Relaxed crystal structures

CrAgGe2 (Pbcm), relaxed in r2SCAN:
{"group": "Pbcm", "cell": {"a": 3.977, "b": 4.128, "c": 17.274}, "sites": [["Cr", "4d", 0.2155, 0.1956, 0.25], ["Ag", "4c", 0.7487, 0.25, 0], ["Ge", "8e", 0.2713, 0.6914, 0.1468]]}

CrAgGe2 (Pmm2), relaxed in r2SCAN:
{"group": "Pmm2", "cell": {"a": 4.098, "b": 4.096, "c": 91.731}, "sites": [["Ge", "1a", 0, 0, 0], ["Ge", "1c", 0.5, 0, 0.0156], ["Ge", "1d", 0.5, 0.5, 0.031], ["Ge", "1b", 0, 0.5, 0.0462], ["Ge", "1a", 0, 0, 0.0615], ["Ge", "1c", 0.5, 0, 0.0767], ["Ge", "1d", 0.5, 0.5, 0.0919], ["Ge", "1b", 0, 0.5, 0.1072], ["Ge", "1a", 0, 0, 0.1224], ["Ge", "1c", 0.5, 0, 0.1376], ["Ge", "1d", 0.5, 0.5, 0.1529], ["Ge", "1b", 0, 0.5, 0.1681], ["Ge", "1a", 0, 0, 0.1834], ["Ge", "1c", 0.5, 0, 0.1986], ["Ge", "1d", 0.5, 0.5, 0.2138], ["Ge", "1b", 0, 0.5, 0.2291], ["Ge", "1a", 0, 0, 0.2443], ["Ge", "1c", 0.5, 0, 0.2595], ["Ge", "1d", 0.5, 0.5, 0.2748], ["Ge", "1b", 0, 0.5, 0.29], ["Ge", "1a", 0, 0, 0.3053], ["Ge", "1c", 0.5, 0, 0.3205], ["Ge", "1d", 0.5, 0.5, 0.3357], ["Ge", "1b", 0, 0.5, 0.351], ["Ge", "1a", 0, 0, 0.3662], ["Ge", "1c", 0.5, 0, 0.3814], ["Ge", "1d", 0.5, 0.5, 0.3967], ["Ge", "1b", 0, 0.5, 0.4119], ["Ge", "1a", 0, 0, 0.4271], ["Ge", "1c", 0.5, 0, 0.4424], ["Ge", "1d", 0.5, 0.5, 0.4576], ["Ge", "1b", 0, 0.5, 0.4729], ["Ge", "1a", 0, 0, 0.4881], ["Ge", "1c", 0.5, 0, 0.5033], ["Ge", "1d", 0.5, 0.5, 0.5186], ["Ge", "1b", 0, 0.5, 0.5338], ["Ge", "1a", 0, 0, 0.5491], ["Ge", "1c", 0.5, 0, 0.5643], ["Ge", "1d", 0.5, 0.5, 0.5794], ["Ge", "1b", 0, 0.5, 0.5947], ["Cr", "1a", 0, 0, 0.6115], ["Cr", "1d", 0.5, 0.5, 0.6112], ["Cr", "1b", 0, 0.5, 0.6272], ["Cr", "1c", 0.5, 0, 0.6274], ["Cr", "1a", 0, 0, 0.6437], ["Cr", "1d", 0.5, 0.5, 0.6436], ["Cr", "1b", 0, 0.5, 0.6598], ["Cr", "1c", 0.5, 0, 0.6599], ["Cr", "1a", 0, 0, 0.6761], ["Cr", "1d", 0.5, 0.5, 0.676], ["Cr", "1b", 0, 0.5, 0.6922], ["Cr", "1c", 0.5, 0, 0.6923], ["Cr", "1a", 0, 0, 0.7085], ["Cr", "1d", 0.5, 0.5, 0.7084], ["Cr", "1b", 0, 0.5, 0.7246], ["Cr", "1c", 0.5, 0, 0.7247], ["Cr", "1a", 0, 0, 0.741], ["Cr", "1d", 0.5, 0.5, 0.741], ["Cr", "1b", 0, 0.5, 0.757], ["Cr", "1c", 0.5, 0, 0.757], ["Ag", "1a", 0, 0, 0.7788], ["Ag", "1d", 0.5, 0.5, 0.7789], ["Ag", "1b", 0, 0.5, 0.8012], ["Ag", "1c", 0.5, 0, 0.8012], ["Ag", "1a", 0, 0, 0.8235], ["Ag", "1d", 0.5, 0.5, 0.8235], ["Ag", "1b", 0, 0.5, 0.8459], ["Ag", "1c", 0.5, 0, 0.8459], ["Ag", "1a", 0, 0, 0.8683], ["Ag", "1d", 0.5, 0.5, 0.8682], ["Ag", "1b", 0, 0.5, 0.8906], ["Ag", "1c", 0.5, 0, 0.8906], ["Ag", "1a", 0, 0, 0.9131], ["Ag", "1d", 0.5, 0.5, 0.913], ["Ag", "1b", 0, 0.5, 0.9353], ["Ag", "1c", 0.5, 0, 0.9354], ["Ag", "1a", 0, 0, 0.9579], ["Ag", "1d", 0.5, 0.5, 0.9577], ["Ag", "1b", 0, 0.5, 0.9818], ["Ag", "1c", 0.5, 0, 0.9793]]}

Ag5Ge (P4/mmm), no spin, relaxed in r2SCAN:
{"group": "P4/mmm", "cell": {"a": 2.901, "c": 12.481}, "sites": [["Ge", "1a", 0, 0, 0], ["Ag", "2h", 0.5, 0.5, 0.1704], ["Ag", "2g", 0, 0, 0.3357], ["Ag", "1d", 0.5, 0.5, 0.5]]}

CrAgGe2 (P4/mmm), relaxed in r2SCAN:
{"group": "P4/mmm", "cell": {"a": 2.869, "c": 39.696}, "sites": [["Cr", "1a", 0, 0, 0], ["Cr", "2g", 0, 0, 0.1434], ["Cr", "2g", 0, 0, 0.2861], ["Ge", "2h", 0.5, 0.5, 0.0405], ["Ge", "2h", 0.5, 0.5, 0.1029], ["Ge", "2h", 0.5, 0.5, 0.1839], ["Ge", "2h", 0.5, 0.5, 0.2462], ["Ge", "2h", 0.5, 0.5, 0.3294], ["Ag", "2h", 0.5, 0.5, 0.3948], ["Ag", "2g", 0, 0, 0.4473], ["Ag", "1d", 0.5, 0.5, 0.5]]}

CrAgGe2 (P1), relaxed in r2SCAN:
{"group": "P1", "cell": {"a": 4.08, "b": 4.101, "c": 26.855, "alpha": 87.69, "beta": 87.83, "gamma": 90.71}, "sites": [["Ge", "1a", 0, 0, 0], ["Ge", "1a", 0.4864, 0.9852, 0.0537], ["Ge", "1a", 0.4729, 0.4711, 0.1063], ["Ge", "1a", 0.9597, 0.4571, 0.1588], ["Ge", "1a", 0.9466, 0.9432, 0.211], ["Ge", "1a", 0.4333, 0.9289, 0.2634], ["Ge", "1a", 0.4194, 0.4148, 0.3162], ["Ge", "1a", 0.9058, 0.3996, 0.3698], ["Ge", "1a", 0.1215, 0.6342, 0.4495], ["Ge", "1a", 0.6468, 0.1236, 0.4495], ["Cr", "1a", 0.1213, 0.1145, 0.5092], ["Cr", "1a", 0.6168, 0.6112, 0.5091], ["Cr", "1a", 0.1046, 0.5979, 0.5655], ["Cr", "1a", 0.6049, 0.0977, 0.5656], ["Cr", "1a", 0.091, 0.0833, 0.6208], ["Cr", "1a", 0.5904, 0.583, 0.6206], ["Ge", "1a", 0.0743, 0.566, 0.6826], ["Ge", "1a", 0.5753, 0.0657, 0.6817], ["Ag", "1a", 0.0577, 0.558, 0.7793], ["Ag", "1a", 0.5576, 0.0578, 0.7788], ["Ag", "1a", 0.0377, 0.0374, 0.8558], ["Ag", "1a", 0.5378, 0.5375, 0.8554], ["Ag", "1a", 0.0167, 0.5161, 0.9379], ["Ag", "1a", 0.5186, 0.0179, 0.9296]]}

CrAgGe2 (Amm2), relaxed in r2SCAN:
{"group": "Amm2", "cell": {"a": 4.059, "b": 4.042, "c": 55.252}, "sites": [["Ge", "2a", 0, 0, 0], ["Ge", "2b", 0.5, 0, 0.0261], ["Ge", "2b", 0.5, 0, 0.5519], ["Ge", "2a", 0, 0, 0.5774], ["Ge", "2a", 0, 0, 0.103], ["Ge", "2b", 0.5, 0, 0.1285], ["Ge", "2b", 0.5, 0, 0.6542], ["Ge", "2a", 0, 0, 0.6797], ["Ge", "2a", 0, 0, 0.2054], ["Ge", "2b", 0.5, 0, 0.232], ["Ge", "2b", 0.5, 0, 0.7635], ["Cr", "2a", 0, 0, 0.2649], ["Cr", "2b", 0.5, 0, 0.2958], ["Cr", "2a", 0, 0, 0.7946], ["Cr", "2a", 0, 0, 0.3235], ["Cr", "2b", 0.5, 0, 0.824], ["Cr", "2a", 0, 0, 0.852], ["Ge", "2b", 0.5, 0, 0.3539], ["Ag", "2a", 0, 0, 0.3906], ["Ag", "2b", 0.5, 0, 0.8902], ["Ag", "2b", 0.5, 0, 0.4285], ["Ag", "2a", 0, 0, 0.9284], ["Ag", "2a", 0, 0, 0.469], ["Ag", "2b", 0.5, 0, 0.9649]]}

CrAgGe2 (Cmmm), relaxed in r2SCAN:
{"group": "Cmmm", "cell": {"a": 4.081, "b": 182.822, "c": 4.079}, "sites": [["Cr", "2a", 0, 0, 0], ["Cr", "2c", 0.5, 0, 0.5], ["Cr", "4j", 0, 0.0081, 0.5], ["Cr", "4i", 0, 0.4919, 0], ["Cr", "4i", 0, 0.0162, 0], ["Cr", "4j", 0, 0.4838, 0.5], ["Cr", "4j", 0, 0.0243, 0.5], ["Cr", "4i", 0, 0.4756, 0], ["Cr", "4i", 0, 0.0324, 0], ["Cr", "4j", 0, 0.4676, 0.5], ["Cr", "4j", 0, 0.0409, 0.5], ["Ge", "4i", 0, 0.4586, 0], ["Ag", "4i", 0, 0.0525, 0], ["Ag", "4j", 0, 0.4474, 0.5], ["Ag", "4j", 0, 0.0638, 0.5], ["Ag", "4i", 0, 0.436, 0], ["Ag", "4i", 0, 0.0753, 0], ["Ag", "4j", 0, 0.4248, 0.5], ["Ag", "4j", 0, 0.0865, 0.5], ["Ag", "4i", 0, 0.4134, 0], ["Ag", "4i", 0, 0.0975, 0], ["Ag", "4j", 0, 0.4013, 0.5], ["Ge", "4i", 0, 0.3921, 0], ["Ge", "4i", 0, 0.1158, 0], ["Ge", "4j", 0, 0.1235, 0.5], ["Ge", "4j", 0, 0.3689, 0.5], ["Ge", "4i", 0, 0.3612, 0], ["Ge", "4i", 0, 0.1465, 0], ["Ge", "4j", 0, 0.1542, 0.5], ["Ge", "4j", 0, 0.3382, 0.5], ["Ge", "4i", 0, 0.3305, 0], ["Ge", "4i", 0, 0.1772, 0], ["Ge", "4j", 0, 0.1848, 0.5], ["Ge", "4j", 0, 0.3075, 0.5], ["Ge", "4i", 0, 0.2998, 0], ["Ge", "4i", 0, 0.2078, 0], ["Ge", "4j", 0, 0.2155, 0.5], ["Ge", "4j", 0, 0.2768, 0.5], ["Ge", "4i", 0, 0.2692, 0], ["Ge", "4i", 0, 0.2385, 0], ["Ge", "4j", 0, 0.2462, 0.5]]}

CrAgGe2 (P21), relaxed in r2SCAN:
{"group": "P2_1", "cell": {"a": 5.473, "b": 5.005, "c": 4.953, "beta": 89.13}, "sites": [["Cr", "2a", 0.1424, 0.136, 0.8958], ["Ag", "2a", 0.3836, 0.8601, 0.3876], ["Ge", "2a", 0.8845, 0.8255, 0.5885], ["Ge", "2a", 0.7019, 0.1418, 0.104]]}

CrAgGe2 (Amm2), relaxed in r2SCAN:
{"group": "Amm2", "cell": {"a": 4.082, "b": 4.081, "c": 182.987}, "sites": [["Ge", "2a", 0, 0, 0], ["Ge", "2b", 0.5, 0, 0.0078], ["Ge", "2b", 0.5, 0, 0.5156], ["Ge", "2a", 0, 0, 0.5232], ["Ge", "2a", 0, 0, 0.0309], ["Ge", "2b", 0.5, 0, 0.0386], ["Ge", "2b", 0.5, 0, 0.5462], ["Ge", "2a", 0, 0, 0.5539], ["Ge", "2a", 0, 0, 0.0615], ["Ge", "2b", 0.5, 0, 0.0692], ["Ge", "2b", 0.5, 0, 0.5769], ["Ge", "2a", 0, 0, 0.5845], ["Ge", "2a", 0, 0, 0.0922], ["Ge", "2b", 0.5, 0, 0.0998], ["Ge", "2b", 0.5, 0, 0.6075], ["Ge", "2a", 0, 0, 0.6152], ["Ge", "2a", 0, 0, 0.1228], ["Ge", "2b", 0.5, 0, 0.1305], ["Ge", "2b", 0.5, 0, 0.6381], ["Ge", "2a", 0, 0, 0.6458], ["Ge", "2a", 0, 0, 0.1535], ["Ge", "2b", 0.5, 0, 0.1611], ["Ge", "2b", 0.5, 0, 0.6688], ["Ge", "2a", 0, 0, 0.6764], ["Ge", "2a", 0, 0, 0.1841], ["Ge", "2b", 0.5, 0, 0.1918], ["Ge", "2b", 0.5, 0, 0.6994], ["Ge", "2a", 0, 0, 0.7071], ["Ge", "2a", 0, 0, 0.2147], ["Ge", "2b", 0.5, 0, 0.2224], ["Ge", "2b", 0.5, 0, 0.7301], ["Ge", "2a", 0, 0, 0.7377], ["Ge", "2a", 0, 0, 0.2454], ["Ge", "2b", 0.5, 0, 0.2531], ["Ge", "2b", 0.5, 0, 0.7607], ["Ge", "2a", 0, 0, 0.7684], ["Ge", "2a", 0, 0, 0.2761], ["Ge", "2b", 0.5, 0, 0.2842], ["Ge", "2b", 0.5, 0, 0.7937], ["Cr", "2a", 0, 0, 0.2944], ["Cr", "2b", 0.5, 0, 0.3034], ["Cr", "2a", 0, 0, 0.803], ["Cr", "2a", 0, 0, 0.3114], ["Cr", "2b", 0.5, 0, 0.8114], ["Cr", "2b", 0.5, 0, 0.3196], ["Cr", "2a", 0, 0, 0.8196], ["Cr", "2a", 0, 0, 0.3277], ["Cr", "2b", 0.5, 0, 0.8278], ["Cr", "2b", 0.5, 0, 0.3359], ["Cr", "2a", 0, 0, 0.8359], ["Cr", "2a", 0, 0, 0.344], ["Cr", "2b", 0.5, 0, 0.844], ["Cr", "2b", 0.5, 0, 0.3521], ["Cr", "2a", 0, 0, 0.8521], ["Cr", "2a", 0, 0, 0.3602], ["Cr", "2b", 0.5, 0, 0.8603], ["Cr", "2b", 0.5, 0, 0.3684], ["Cr", "2a", 0, 0, 0.8684], ["Cr", "2a", 0, 0, 0.3768], ["Ge", "2b", 0.5, 0, 0.8773], ["Ag", "2b", 0.5, 0, 0.3884], ["Ag", "2a", 0, 0, 0.8884], ["Ag", "2a", 0, 0, 0.3997], ["Ag", "2b", 0.5, 0, 0.8998], ["Ag", "2b", 0.5, 0, 0.4111], ["Ag", "2a", 0, 0, 0.911], ["Ag", "2a", 0, 0, 0.4223], ["Ag", "2b", 0.5, 0, 0.9224], ["Ag", "2b", 0.5, 0, 0.4336], ["Ag", "2a", 0, 0, 0.9336], ["Ag", "2a", 0, 0, 0.4449], ["Ag", "2b", 0.5, 0, 0.9449], ["Ag", "2b", 0.5, 0, 0.4561], ["Ag", "2a", 0, 0, 0.9562], ["Ag", "2a", 0, 0, 0.4674], ["Ag", "2b", 0.5, 0, 0.9674], ["Ag", "2b", 0.5, 0, 0.4787], ["Ag", "2a", 0, 0, 0.9787], ["Ag", "2a", 0, 0, 0.4908], ["Ag", "2b", 0.5, 0, 0.9896]]}

CrAgGe2 (C2/m), relaxed in r2SCAN:
{"group": "C2/m", "cell": {"a": 98.472, "b": 2.837, "c": 5.729, "beta": 91.7}, "sites": [["Cr", "4i", 0.028, 0, 0.2644], ["Cr", "4i", 0.085, 0, 0.2935], ["Cr", "4i", 0.0847, 0, 0.794], ["Cr", "4i", 0.343, 0, 0.4197], ["Cr", "4i", 0.3997, 0, 0.4479], ["Cr", "4i", 0.3995, 0, 0.9486], ["Ag", "4i", 0.2179, 0, 0.1087], ["Ag", "4i", 0.218, 0, 0.609], ["Ag", "4i", 0.2607, 0, 0.1303], ["Ag", "4i", 0.2607, 0, 0.6304], ["Ag", "4i", 0.3035, 0, 0.1548], ["Ag", "4i", 0.3035, 0, 0.6492], ["Ge", "4i", 0.1167, 0, 0.3126], ["Ge", "4i", 0.1167, 0, 0.8074], ["Ge", "4i", 0.1422, 0, 0.2938], ["Ge", "4i", 0.1422, 0, 0.8521], ["Ge", "4i", 0.1726, 0, 0.3095], ["Ge", "4i", 0.1726, 0, 0.8666], ["Ge", "4i", 0.4314, 0, 0.467], ["Ge", "4i", 0.4314, 0, 0.962], ["Ge", "4i", 0.4569, 0, 0.0061], ["Ge", "4i", 0.4569, 0, 0.4495], ["Ge", "4i", 0.4873, 0, 0.0229], ["Ge", "4i", 0.4873, 0, 0.464]]}
